Relaxed structures from a DFT study of a Si dangling bond (backed by two Si and one O) near the interface of La-doped HfO2/SiO2 on Si(001)

They can include metastable forms and reference structures, such as a clean host or a free molecule. Learned potentials proposed many of the starting structures, and made any amorphous part.

A periodic cell (H3Hf29La4O128Si122, charge -1), relaxed in HSE06:
286
Lattice="10.8885 0 0 0 10.8885 0 -0.2157 0.2866 38.3443" pbc="T T T"
Si 7.358 1.496 0.156
Si 6.425 6.602 0.346
Si 3.551 9.47 0.321
Si 9.252 3.965 0.473
Si 4.306 4.347 0.536
Si 1.635 7.015 0.467
Si 9.954 10.036 0.531
Si 0.688 0.951 0.643
Si 5.536 2.619 1.509
Si 5.312 8.32 1.54
Si 8.016 5.507 1.712
Si -0.009 8.207 1.676
Si 2.501 0.03 1.803
Si 8.246 0.088 1.808
Si 10.749 2.777 1.834
Si 2.768 5.521 1.859
Si 4.037 1.417 2.95
Si 6.726 4.055 3.045
Si 9.439 6.876 3.001
Si 6.722 9.597 2.969
Si 1.31 4.144 3.088
Si 4.071 6.98 3.116
Si 1.251 9.531 3.19
Si 9.433 1.484 3.258
Si 5.359 0.058 4.359
Si 2.693 2.766 4.388
Si 5.394 5.499 4.388
Si 10.799 5.52 4.395
Si 8.077 8.233 4.364
Si 10.807 0.056 4.507
Si 8.042 2.817 4.535
Si 2.659 8.228 4.509
Si 1.329 1.42 5.798
Si 6.675 1.406 5.801
Si 4.008 4.161 5.753
Si 9.458 4.183 5.806
Si 1.268 6.851 5.8
Si 6.76 6.85 5.761
Si 4.03 9.615 5.796
Si 9.413 9.575 5.785
Si 5.336 2.799 7.141
Si 10.821 2.794 7.127
Si 2.639 5.488 7.131
Si 5.383 8.218 7.119
Si 10.796 8.234 7.138
Si 8.064 10.935 7.134
Si 2.673 0.065 7.17
Si 8.106 5.528 7.168
Si 3.996 1.448 8.525
Si 9.434 1.421 8.471
Si 1.283 4.144 8.497
Si 6.722 4.145 8.498
Si 4.006 6.861 8.479
Si 9.457 6.893 8.521
Si 1.286 9.583 8.505
Si 6.722 9.582 8.498
Si 5.386 0.086 9.844
Si 10.82 0.095 9.836
Si 10.829 5.524 9.844
Si 8.055 2.749 9.852
Si 2.613 2.787 9.868
Si 5.361 5.51 9.855
Si 2.646 8.203 9.861
Si 8.076 8.237 9.863
Si 9.45 4.132 11.128
Si 3.987 4.134 11.198
Si 6.726 6.868 11.222
Si 4.029 9.604 11.161
Si 9.438 9.64 11.169
Si 1.262 1.445 11.254
Si 6.684 1.429 11.289
Si 1.305 6.833 11.258
Si 8.062 5.399 12.495
Si 5.35 8.255 12.547
Si 10.794 8.277 12.49
Si 2.692 10.953 12.529
Si 5.267 2.801 12.638
Si 10.755 2.844 12.575
Si 2.684 5.443 12.627
Si 8.115 10.967 12.598
Si 9.448 6.817 13.733
Si 1.298 9.627 13.836
Si 6.594 4.235 13.938
Si 4.116 6.804 13.907
Si 6.745 9.592 13.932
Si 9.399 1.522 13.977
Si 1.289 4.064 14.029
Si 3.892 1.421 14.066
Si 0.302 0.474 15.051
Si 0.217 5.855 15.091
Si 7.877 7.869 15.087
Si 2.503 8.023 15.069
Si 5.606 0.299 15.253
Si 7.714 2.656 15.264
Si 1.97 2.177 15.38
Si 5.507 5.688 15.513
O 1.333 6.967 15.526
O 6.683 1.447 15.723
O 6.765 6.857 15.681
O 8.842 8.361 16.333
H -0.09 10.878 16.392
O 10.465 5.437 16.533
O 3.143 8.597 16.473
O 8.195 3.42 16.645
O 5.03 10.482 16.62
O 2 2.35 17.061
Si 3.776 9.782 17.339
O 2.64 10.842 17.697
Si 8.895 8.305 17.921
Si 8.113 3.972 18.148
Si 10.495 5.625 18.108
Si 1.895 1.26 18.28
O 7.246 5.325 18.374
O 9.443 9.726 18.407
O 9.862 7.097 18.54
O 7.431 7.995 18.527
O 0.357 0.817 18.616
O 9.599 4.402 18.673
O 1.081 5.598 18.765
O 4.294 9.184 18.77
O 7.467 2.817 19.058
O 5.185 6.713 19.082
Si 6.803 6.644 19.184
Si 10.277 10.681 19.404
O 2.546 1.707 19.697
Si 4.256 7.858 19.719
O 5.656 1.028 19.875
O 2.783 7.23 19.987
O 3.167 4.664 20.128
Si 2.022 5.795 20.054
Si 6.515 2.323 20.247
O 0.266 9.585 20.272
O 9.301 0.575 20.389
O 5.567 3.621 20.659
O 7.252 6.685 20.744
O 2.813 9.92 20.865
O 5.057 8.481 21.011
Hf 4.702 10.603 21.014
O 0.574 3.133 21.271
Si 4.235 4.322 21.291
O 1.038 5.708 21.371
La 9.911 7.44 21.467
Si 1.359 9.816 21.486
Hf 2.113 1.977 21.631
O 7.406 2.137 21.593
O 9.481 5.035 21.617
O 8.435 9.182 21.654
Si 0.049 4.46 21.978
Hf 8.29 0.304 22.055
O 4.848 5.604 22.054
O 1.02 0.35 22.224
O 3.89 0.917 22.332
Hf 6.74 8.312 22.311
O 6.281 10.411 22.295
O 3.459 3.407 22.367
La 7.287 4.65 22.415
O 1.04 8.608 22.463
O 7.753 6.809 23.165
O 9.532 0.596 23.503
O 0.075 4.217 23.562
O 10.177 7.439 23.738
O 2.591 6.863 23.752
O 5.249 8.144 23.823
O 1.945 1.98 23.936
Hf 4.434 6.385 23.913
O 5.797 2.438 24.118
Hf 3.976 1.732 24.201
O 7.518 9.117 24.339
Hf 0.387 0.825 24.424
O 6.094 5.07 24.398
Hf 1.086 7.932 24.475
Hf 8.609 7.48 24.959
O 1.296 10.007 24.997
O 4.118 10.806 25.064
Hf 5.844 9.725 25.287
Hf 10.721 4.335 25.517
O 0.743 6.112 25.492
O 8.974 5.482 25.559
O 10.403 2.175 25.696
Hf 6.003 3.614 25.756
O 4.161 5.933 25.866
O 4.196 2.662 26.19
O 9.84 8.476 26.212
O 2.204 7.998 26.311
O 7.725 2.969 26.409
O 4.807 8.665 26.594
Hf 2.774 9.903 26.609
O 6.674 10.88 26.658
O 1.523 4.07 26.789
Hf 2.306 5.999 26.78
O 7.421 7.384 26.798
O 1.83 0.816 27.045
O 6.311 5.029 27.303
Hf 9.2 1.998 27.428
Hf 5.402 6.852 27.353
O 9.891 4.111 27.527
Hf 8.296 5.451 27.531
O 9.724 10.929 27.706
Hf 3.276 1.962 27.902
Hf 9.068 8.792 27.999
O 4.134 10.875 27.98
O 3.791 5.997 28.305
O 1.108 6.162 28.427
O 1.848 9.512 28.503
Hf 6.205 0.322 28.551
O 9.239 6.817 28.666
O -0.104 2.168 28.781
Hf 0.715 4.072 28.784
O 7.654 1.78 28.941
O 7.468 9.585 29.034
Hf 0.471 11.09 29.027
O 5.088 2.101 29.092
O 2.549 3.383 29.155
O 5.821 7.2 29.305
O 8.03 4.664 29.427
O 10.454 9.177 29.433
O 2.372 0.924 29.67
Hf 1.234 7.731 29.751
O 3.289 8.006 29.945
Hf 3.318 10.028 30.044
Hf 6.748 3.277 30.154
O 5.326 10.197 30.178
Hf 4.183 6.15 30.253
O 5.141 4.4 30.531
Hf 6.516 8.596 30.649
O -0.012 4.639 30.652
O 2.222 5.763 30.85
Hf 9.127 5.895 30.812
O 8.177 7.637 30.901
O -0.144 7.156 31.011
O -0.014 0.529 31.078
La 3.628 2.339 31.199
O 1.53 9.211 31.275
O 6.133 1.994 31.672
O 1.22 2.899 31.754
O 7.914 4.221 31.826
Si 1.377 4.666 31.802
O 5.201 7.377 31.777
La 9.853 9.014 31.929
O 3.411 10.852 31.928
Si 0.098 1.752 32.131
O 9.477 2.276 32.263
O 7.311 9.579 32.474
O 2.996 4.286 32.561
O 9.288 6.479 32.906
Si 8.542 3.339 33.038
Hf 2.344 9.656 33.118
O 0.718 5.24 33.151
Si 6.075 1.944 33.295
Si 4.708 7.4 33.339
O 3.183 7.901 33.389
O 0.554 1.271 33.637
O 4.865 3.01 33.646
O 5.829 0.436 33.82
Si 4.021 4.428 33.806
O 4.856 5.829 33.78
O 7.435 2.538 33.901
Si 10.185 5.571 33.858
O 0.329 9.688 33.887
Si 6.544 9.84 33.884
O 9.408 4.163 34.097
O 5.58 8.535 34.11
O 3.095 10.645 34.669
Si 0.071 11.061 34.76
O 9.455 0.519 35.247
O 3.287 4.428 35.212
O 7.443 9.872 35.241
O 10.509 6.156 35.322
Si 2.632 0.403 36.044
O 2.761 2.018 36.047
O 1.011 11.01 36.073
Si 8.287 10.818 36.249
Si 2.522 3.578 36.337
O 0.982 4.077 36.343
Si 0.101 5.408 36.669
O 7.291 0.978 37.03
O 3.467 10.644 37.282
O 9.087 9.973 37.38
O 9.706 4.967 37.522
O 0.941 6.503 37.484
H 6.839 7.412 37.45
H 0.826 1.777 37.665
O 3.18 3.932 37.743
O 8.022 3.12 38.214
O 5.101 5.75 38.221
O 2.413 8.471 38.246

A periodic cell (H8Hf58La8O256Si244), relaxed in HSE06:
574
Lattice="10.8885 10.8885 0 -10.8885 10.8885 0 -0.2157 0.2866 38.3443" pbc="T T T"
Si -3.542 12.389 0.158
Si 7.346 12.389 0.158
Si -4.466 6.604 0.34
Si 6.422 6.604 0.34
Si -7.34 9.474 0.299
Si 3.548 9.474 0.299
Si -1.644 3.967 0.468
Si 4.296 4.355 0.53
Si 1.63 7.021 0.469
Si -0.958 10.039 0.526
Si 9.93 10.039 0.526
Si -1.644 14.855 0.468
Si 4.296 15.243 0.53
Si 1.63 17.91 0.469
Si 0.676 0.954 0.63
Si 0.676 11.842 0.63
Si -5.581 8.324 1.533
Si 5.307 8.324 1.533
Si -5.358 13.517 1.508
Si 5.531 13.517 1.508
Si -2.875 5.509 1.71
Si -0.017 8.217 1.674
Si -2.875 16.398 1.71
Si -0.017 19.105 1.674
Si -0.141 2.781 1.829
Si -8.39 10.929 1.783
Si 2.499 10.929 1.783
Si -2.653 10.982 1.813
Si 8.235 10.982 1.813
Si -0.141 13.669 1.829
Si 2.763 5.527 1.86
Si 2.763 16.416 1.86
Si -6.854 12.307 2.939
Si 4.034 12.307 2.939
Si -1.451 6.879 2.994
Si -4.171 9.597 2.964
Si 6.717 9.597 2.964
Si -4.161 14.945 3.041
Si 6.728 14.945 3.041
Si -1.451 17.767 2.994
Si 1.309 4.145 3.083
Si -6.815 6.981 3.111
Si 4.073 6.981 3.111
Si 1.309 15.034 3.083
Si 1.256 9.538 3.176
Si 1.256 20.426 3.176
Si -1.455 1.486 3.255
Si -1.455 12.375 3.255
Si 2.693 2.766 4.383
Si -5.491 5.501 4.386
Si -0.089 5.523 4.39
Si 5.398 5.501 4.386
Si -2.81 8.236 4.359
Si 8.079 8.236 4.359
Si -5.532 10.949 4.354
Si 5.357 10.949 4.354
Si 2.693 13.655 4.383
Si -0.089 16.412 4.39
Si 2.662 8.231 4.5
Si -0.076 10.946 4.5
Si 10.813 10.946 4.5
Si -2.845 13.709 4.532
Si 8.044 13.709 4.532
Si 2.662 19.12 4.5
Si 4.011 4.161 5.746
Si 4.011 15.049 5.746
Si 1.332 1.421 5.792
Si -1.429 4.186 5.799
Si -4.125 6.853 5.754
Si 1.272 6.854 5.79
Si 6.764 6.853 5.754
Si -6.859 9.617 5.788
Si -1.47 9.577 5.777
Si 4.03 9.617 5.788
Si 9.418 9.577 5.777
Si -4.211 12.297 5.793
Si 1.332 12.31 5.792
Si 6.677 12.297 5.793
Si -1.429 15.074 5.799
Si 1.272 17.743 5.79
Si -0.065 2.796 7.122
Si 2.642 5.49 7.125
Si -5.501 8.222 7.111
Si -0.085 8.237 7.133
Si 5.387 8.222 7.111
Si -2.818 10.939 7.127
Si 8.07 10.939 7.127
Si -5.548 13.688 7.137
Si -0.065 13.685 7.122
Si 5.34 13.688 7.137
Si 2.642 16.379 7.125
Si -0.085 19.125 7.133
Si -2.778 5.532 7.164
Si -8.212 10.955 7.166
Si 2.676 10.955 7.166
Si -2.778 16.421 7.164
Si 1.288 4.144 8.49
Si -1.422 6.894 8.513
Si 4.013 6.862 8.468
Si -4.159 9.585 8.489
Si 1.292 9.586 8.5
Si 6.729 9.585 8.489
Si -6.886 12.335 8.519
Si -1.446 12.311 8.465
Si 4.002 12.335 8.519
Si 9.443 12.311 8.465
Si -4.159 15.036 8.488
Si 1.288 15.033 8.49
Si 6.73 15.036 8.488
Si -1.422 17.783 8.513
Si 4.013 17.751 8.468
Si 1.292 20.474 8.5
Si -0.06 0.097 9.836
Si -0.052 5.523 9.841
Si 5.369 5.512 9.846
Si -5.495 10.974 9.84
Si -0.06 10.986 9.836
Si 5.394 10.974 9.84
Si -2.825 13.642 9.845
Si 8.063 13.642 9.845
Si -0.052 16.412 9.841
Si 5.369 16.401 9.846
Si 2.617 2.784 9.866
Si -2.797 8.245 9.854
Si 2.657 8.203 9.852
Si 8.091 8.245 9.854
Si 2.617 13.672 9.866
Si 2.657 19.092 9.852
Si -1.425 4.126 11.124
Si -1.425 15.014 11.124
Si 1.315 6.835 11.245
Si -4.15 6.873 11.204
Si -6.856 9.607 11.153
Si -1.439 9.642 11.167
Si 4.032 9.607 11.153
Si 9.45 9.642 11.167
Si -6.89 15.022 11.185
Si 3.998 15.022 11.185
Si 1.315 17.723 11.245
Si -4.15 17.761 11.204
Si 1.269 1.445 11.257
Si -4.19 12.317 11.277
Si 1.27 12.334 11.257
Si 6.698 12.317 11.277
Si -2.786 5.428 12.48
Si -5.501 8.283 12.529
Si -0.078 8.279 12.485
Si 5.387 8.283 12.529
Si -8.185 10.953 12.537
Si 2.704 10.953 12.537
Si -2.786 16.316 12.48
Si -0.078 19.167 12.485
Si -0.124 2.845 12.587
Si 2.675 5.417 12.613
Si -2.758 10.975 12.595
Si 8.131 10.975 12.595
Si -5.631 13.672 12.628
Si -0.124 13.734 12.587
Si 5.257 13.672 12.628
Si 2.675 16.306 12.613
Si -1.404 6.822 13.745
Si -1.404 17.711 13.745
Si -6.839 6.879 13.843
Si 4.049 6.879 13.843
Si -9.593 9.636 13.838
Si 1.296 9.636 13.838
Si -4.122 9.61 13.934
Si 6.766 9.61 13.934
Si -4.194 15.037 13.886
Si 6.695 15.037 13.886
Si -1.467 1.509 13.985
Si 1.3 4.055 14.046
Si -1.467 12.398 13.985
Si 1.3 14.943 14.046
Si -6.988 12.305 14.08
Si 3.9 12.305 14.08
Si 0.234 5.844 15.117
Si -2.957 7.911 15.08
Si 2.479 8.054 15.1
Si -10.578 11.354 15.075
Si 0.311 11.354 15.075
Si 0.234 16.732 15.117
Si -2.957 18.799 15.08
Si 2.479 18.942 15.1
Si -5.26 5.786 15.179
Si -5.26 16.675 15.179
Si -5.272 11.185 15.271
Si 5.616 11.185 15.271
Si -3.126 13.508 15.311
Si 7.763 13.508 15.311
Si -8.905 13.058 15.407
Si 1.983 13.058 15.407
O 1.352 6.959 15.542
O 1.352 17.847 15.542
O -4.101 6.875 15.632
O -4.101 17.763 15.632
O -4.196 12.334 15.742
O 6.693 12.334 15.742
O -2.029 8.369 16.348
O -2.029 19.257 16.348
H -0.097 10.855 16.404
H -5.865 16.107 16.41
H 5.024 16.107 16.41
H -0.098 21.743 16.404
O -7.717 8.592 16.475
O 3.172 8.592 16.475
O -0.398 5.424 16.554
O -5.839 10.467 16.625
O 5.05 10.467 16.625
O -0.397 16.312 16.554
O -2.681 3.422 16.665
O -2.681 14.31 16.665
O 2.027 2.348 17.074
O 2.027 13.236 17.074
Si -7.092 9.776 17.362
Si 3.797 9.776 17.362
O -8.232 10.841 17.683
O 2.657 10.841 17.683
Si -1.976 8.307 17.945
Si -1.976 19.196 17.945
Si -0.366 5.626 18.135
Si -0.366 16.514 18.135
Si -2.756 3.969 18.183
Si -2.756 14.857 18.183
Si -8.974 12.139 18.302
Si 1.915 12.139 18.302
O -3.648 5.312 18.354
O -1.438 9.731 18.428
O 9.451 9.731 18.428
O -3.648 16.201 18.354
O -1.001 7.1 18.538
O -3.447 7.974 18.509
O 7.442 7.974 18.509
O -1.001 17.988 18.538
O 0.372 0.807 18.599
O 0.372 11.696 18.599
O -1.273 4.408 18.689
O -1.273 15.296 18.689
O 1.109 5.595 18.784
O -6.572 9.158 18.765
O 4.316 9.158 18.765
O 1.11 16.484 18.784
O -5.688 6.707 19.083
O 5.2 6.707 19.083
O -3.39 13.692 19.078
O 7.498 13.692 19.078
Si -4.07 6.632 19.195
Si -4.07 17.521 19.195
Si -0.575 10.673 19.426
Si 10.313 10.673 19.426
Si -6.609 7.855 19.747
Si 4.28 7.855 19.747
O -8.321 12.575 19.709
O 2.568 12.575 19.709
O -5.186 11.892 19.891
O 5.703 11.892 19.891
O 2.811 7.217 20.011
O 2.811 18.105 20.011
O 3.21 4.659 20.133
Si 2.053 5.779 20.085
O 3.21 15.547 20.133
Si 2.053 16.668 20.085
O 0.327 9.57 20.247
O 0.328 20.459 20.247
Si -4.332 13.185 20.28
Si 6.557 13.185 20.28
O -1.527 11.458 20.427
O 9.362 11.458 20.427
O -3.6 6.668 20.739
O -5.29 14.477 20.676
O 5.599 14.477 20.676
O -3.6 17.557 20.739
O -8.009 9.88 20.867
O 2.88 9.88 20.867
O -5.776 8.475 21.015
O 5.112 8.475 21.015
Hf -6.137 10.604 21.064
Hf 4.752 10.604 21.064
O 0.588 3.108 21.264
O 0.588 13.997 21.264
Si -6.621 15.188 21.306
Si 4.268 15.188 21.306
O 1.062 5.674 21.39
O 1.062 16.562 21.39
La -0.947 7.422 21.499
Si -9.473 9.781 21.476
Si 1.415 9.781 21.476
La -0.947 18.31 21.499
O -1.388 5.02 21.592
O -3.431 13.004 21.617
O 7.458 13.004 21.617
O -1.388 15.908 21.592
O -2.407 9.181 21.663
O 8.481 9.181 21.663
Hf -8.764 12.845 21.661
Hf 2.124 12.845 21.661
Si 0.055 4.427 21.979
Si 0.055 15.315 21.979
O 4.905 5.574 22.064
Hf -2.525 11.181 22.108
Hf 8.364 11.181 22.108
O 4.905 16.463 22.064
O -9.81 11.192 22.222
O 1.078 11.192 22.222
Hf -4.102 8.311 22.331
Hf 6.786 8.311 22.331
O -4.556 10.41 22.33
O 6.333 10.41 22.33
O -6.97 11.809 22.347
O 3.919 11.809 22.347
La -3.563 4.633 22.443
O 1.087 8.55 22.421
O -7.419 14.292 22.375
O 3.47 14.292 22.375
La -3.563 15.522 22.443
O 1.087 19.439 22.421
O -3.071 6.808 23.156
O -3.071 17.697 23.156
O -1.269 11.465 23.548
O 9.62 11.465 23.548
O 0.034 4.173 23.562
O 0.034 15.061 23.562
O 2.646 6.816 23.697
O 2.646 17.705 23.697
O -0.674 7.454 23.765
O -5.598 8.129 23.827
O 5.291 8.129 23.827
O -0.674 18.342 23.765
Hf 4.486 6.365 23.918
O -8.93 12.868 23.918
O 1.959 12.868 23.918
Hf 4.486 17.253 23.918
O -5.093 13.366 24.109
O 5.796 13.366 24.109
Hf -6.896 12.62 24.232
Hf 3.992 12.62 24.232
O -3.335 9.112 24.345
O 7.553 9.112 24.345
O -4.724 5.098 24.421
Hf 1.158 7.879 24.44
O -4.724 15.987 24.421
Hf 1.158 18.767 24.44
Hf 0.462 0.808 24.522
Hf 0.462 11.697 24.522
Hf -2.245 7.482 24.981
O -9.548 9.929 24.955
O 1.34 9.929 24.955
O -6.722 10.786 25.036
O 4.167 10.786 25.036
Hf -2.245 18.371 24.981
Hf -5.019 9.709 25.296
Hf 5.869 9.709 25.296
Hf -0.165 4.306 25.525
O 0.791 6.059 25.452
Hf -0.165 15.195 25.525
O 0.791 16.947 25.452
O -1.887 5.488 25.579
O -1.887 16.376 25.579
O -0.491 2.159 25.736
O -0.491 13.047 25.736
Hf -4.874 14.522 25.764
Hf 6.015 14.522 25.764
O 4.178 5.894 25.861
O 4.178 16.783 25.861
O -6.669 13.567 26.189
O 4.22 13.567 26.189
O 2.232 7.952 26.297
O -1.065 8.48 26.262
O 2.232 18.84 26.297
O -1.065 19.368 26.262
O -3.159 13.865 26.417
O 7.729 13.865 26.417
O -6.079 8.656 26.593
O 4.809 8.656 26.593
Hf -8.115 9.884 26.578
Hf 2.773 9.884 26.578
O -4.221 10.881 26.672
O 6.668 10.881 26.672
O -8.96 11.767 26.735
O 1.928 11.767 26.735
O 1.524 4.03 26.803
Hf 2.317 5.96 26.785
O -3.467 7.385 26.818
O 1.524 14.918 26.803
Hf 2.317 16.848 26.785
O -3.467 18.273 26.818
O -4.571 5.028 27.325
O -4.571 15.917 27.325
Hf -1.705 1.982 27.448
Hf -5.492 6.846 27.362
Hf 5.397 6.846 27.362
Hf -1.705 12.87 27.448
O -1 4.095 27.538
Hf -2.59 5.442 27.539
O -1 14.984 27.538
Hf -2.59 16.33 27.539
O -1.197 10.912 27.764
O 9.691 10.912 27.764
Hf -7.667 12.855 27.845
Hf 3.221 12.855 27.845
Hf -1.874 8.787 28.024
O -6.808 10.875 27.974
O 4.08 10.875 27.974
Hf -1.874 19.676 28.024
O 3.791 5.962 28.298
O 3.791 16.851 28.298
O 1.09 6.146 28.414
O -9.153 9.562 28.444
O 1.736 9.562 28.444
O 1.09 17.035 28.414
Hf -4.725 11.22 28.557
Hf 6.163 11.22 28.557
O -1.661 6.802 28.696
O -1.661 17.691 28.696
O -0.125 2.142 28.805
Hf 0.692 4.062 28.8
O -0.125 13.031 28.805
Hf 0.692 14.95 28.8
O -3.271 12.668 28.951
O 7.618 12.668 28.951
O -3.47 9.592 29.051
O 7.419 9.592 29.051
O -5.841 12.995 29.077
O 5.047 12.995 29.077
O 2.524 3.375 29.151
Hf -10.529 11.061 29.178
Hf 0.36 11.061 29.178
O 2.524 14.263 29.151
O -5.108 7.213 29.311
O 5.78 7.213 29.311
O -2.865 4.644 29.429
O -2.865 15.533 29.429
O -0.527 9.158 29.505
O -0.527 20.047 29.505
O -8.607 11.808 29.596
O 2.282 11.808 29.596
Hf 1.158 7.737 29.72
Hf 1.158 18.626 29.72
O -7.674 8.01 29.854
O 3.214 8.01 29.854
Hf -7.631 10.034 29.989
Hf 3.258 10.034 29.989
Hf -4.186 14.175 30.145
Hf 6.703 14.175 30.145
Hf 4.133 6.164 30.247
O -5.623 10.196 30.168
O 5.266 10.196 30.168
Hf 4.133 17.052 30.247
O -5.786 15.307 30.527
O 5.102 15.307 30.527
O -0.044 4.631 30.655
Hf -4.419 8.609 30.652
Hf 6.47 8.609 30.652
O -0.044 15.519 30.655
Hf -1.796 5.888 30.806
Hf -1.796 16.777 30.806
O 2.182 5.764 30.851
O -2.773 7.613 30.913
O 2.182 16.653 30.851
O -2.773 18.501 30.913
O -0.167 7.138 31.026
O -0.167 18.026 31.026
O -0.09 0.534 31.178
O 1.498 9.249 31.215
O -0.09 11.422 31.178
La -7.306 13.241 31.161
La 3.583 13.241 31.161
O 1.498 20.138 31.215
O -4.788 12.898 31.664
O 6.1 12.898 31.664
O 1.185 2.897 31.762
O -3.022 4.265 31.84
Si 1.338 4.671 31.808
O -5.771 7.416 31.765
O 5.118 7.416 31.765
O 1.185 13.786 31.762
O -3.022 15.153 31.84
Si 1.338 15.559 31.808
O -7.536 10.893 31.875
O 3.353 10.893 31.875
La -1.11 8.944 32.005
La -1.11 19.833 32.005
Si 0.053 1.787 32.195
Si 0.053 12.675 32.195
O -1.439 2.344 32.312
O -1.439 13.233 32.312
O -3.62 9.578 32.481
O 7.269 9.578 32.481
O 2.945 4.293 32.563
O 2.945 15.181 32.563
O -1.617 6.55 32.937
O -1.617 17.438 32.937
Si -2.406 3.392 33.064
Hf -8.591 9.7 33.077
Hf 2.298 9.7 33.077
Si -2.406 14.281 33.064
O 0.657 5.225 33.156
O 0.657 16.113 33.156
Si -6.25 7.429 33.33
Si 4.638 7.429 33.33
Si -4.857 12.851 33.286
Si 6.032 12.851 33.286
O -7.772 7.94 33.374
O 3.116 7.94 33.374
O -6.066 13.916 33.631
O 4.823 13.916 33.631
O 0.521 1.32 33.697
O 0.521 12.208 33.697
Si 3.978 4.442 33.797
O 4.791 5.857 33.767
O -5.098 11.341 33.812
O 5.791 11.341 33.812
Si 3.978 15.33 33.797
O 4.791 16.746 33.767
Si -0.742 5.607 33.878
O 0.304 9.72 33.883
Si -4.395 9.853 33.885
Si 6.493 9.853 33.885
O -3.506 13.452 33.908
O 7.382 13.452 33.908
Si -0.742 16.496 33.878
O 0.304 20.609 33.883
O -1.574 4.236 34.137
O -5.37 8.555 34.107
O 5.518 8.555 34.107
O -1.574 15.124 34.137
O -7.829 10.674 34.636
O 3.059 10.674 34.636
Si -10.841 11.074 34.784
Si 0.048 11.074 34.784
O 3.263 4.434 35.214
O -3.49 9.88 35.242
O 7.398 9.88 35.242
O 3.263 15.323 35.214
O -0.376 6.183 35.336
O -1.46 11.404 35.274
O 9.428 11.404 35.274
O -0.376 17.071 35.336
Si -8.272 11.292 36.029
Si 2.617 11.292 36.029
O -9.891 10.999 36.091
O 0.998 10.999 36.091
O -8.146 12.906 36.061
O 2.742 12.906 36.061
Si 2.506 3.58 36.338
Si -2.638 10.812 36.255
Si 8.25 10.812 36.255
Si 2.506 14.468 36.338
O 0.964 4.077 36.355
O 0.964 14.965 36.355
Si 0.093 5.414 36.672
Si 0.093 16.302 36.672
O -3.628 11.864 37.042
O 7.261 11.864 37.042
O -7.421 10.631 37.254
O 3.468 10.631 37.254
H -4.049 7.413 37.447
H 6.839 7.413 37.447
O -1.845 9.961 37.391
O 9.044 9.961 37.391
O -1.196 4.977 37.523
O 0.937 6.497 37.5
O -1.196 15.866 37.523
O 0.937 17.385 37.5
H 0.805 1.791 37.657
O 3.17 3.935 37.744
H 0.806 12.679 37.657
O 3.17 14.823 37.744
O -2.874 3.121 38.215
O 5.096 5.755 38.221
O 2.412 8.471 38.247
O -2.874 14.009 38.215
O 5.096 16.643 38.221
O 2.412 19.359 38.247
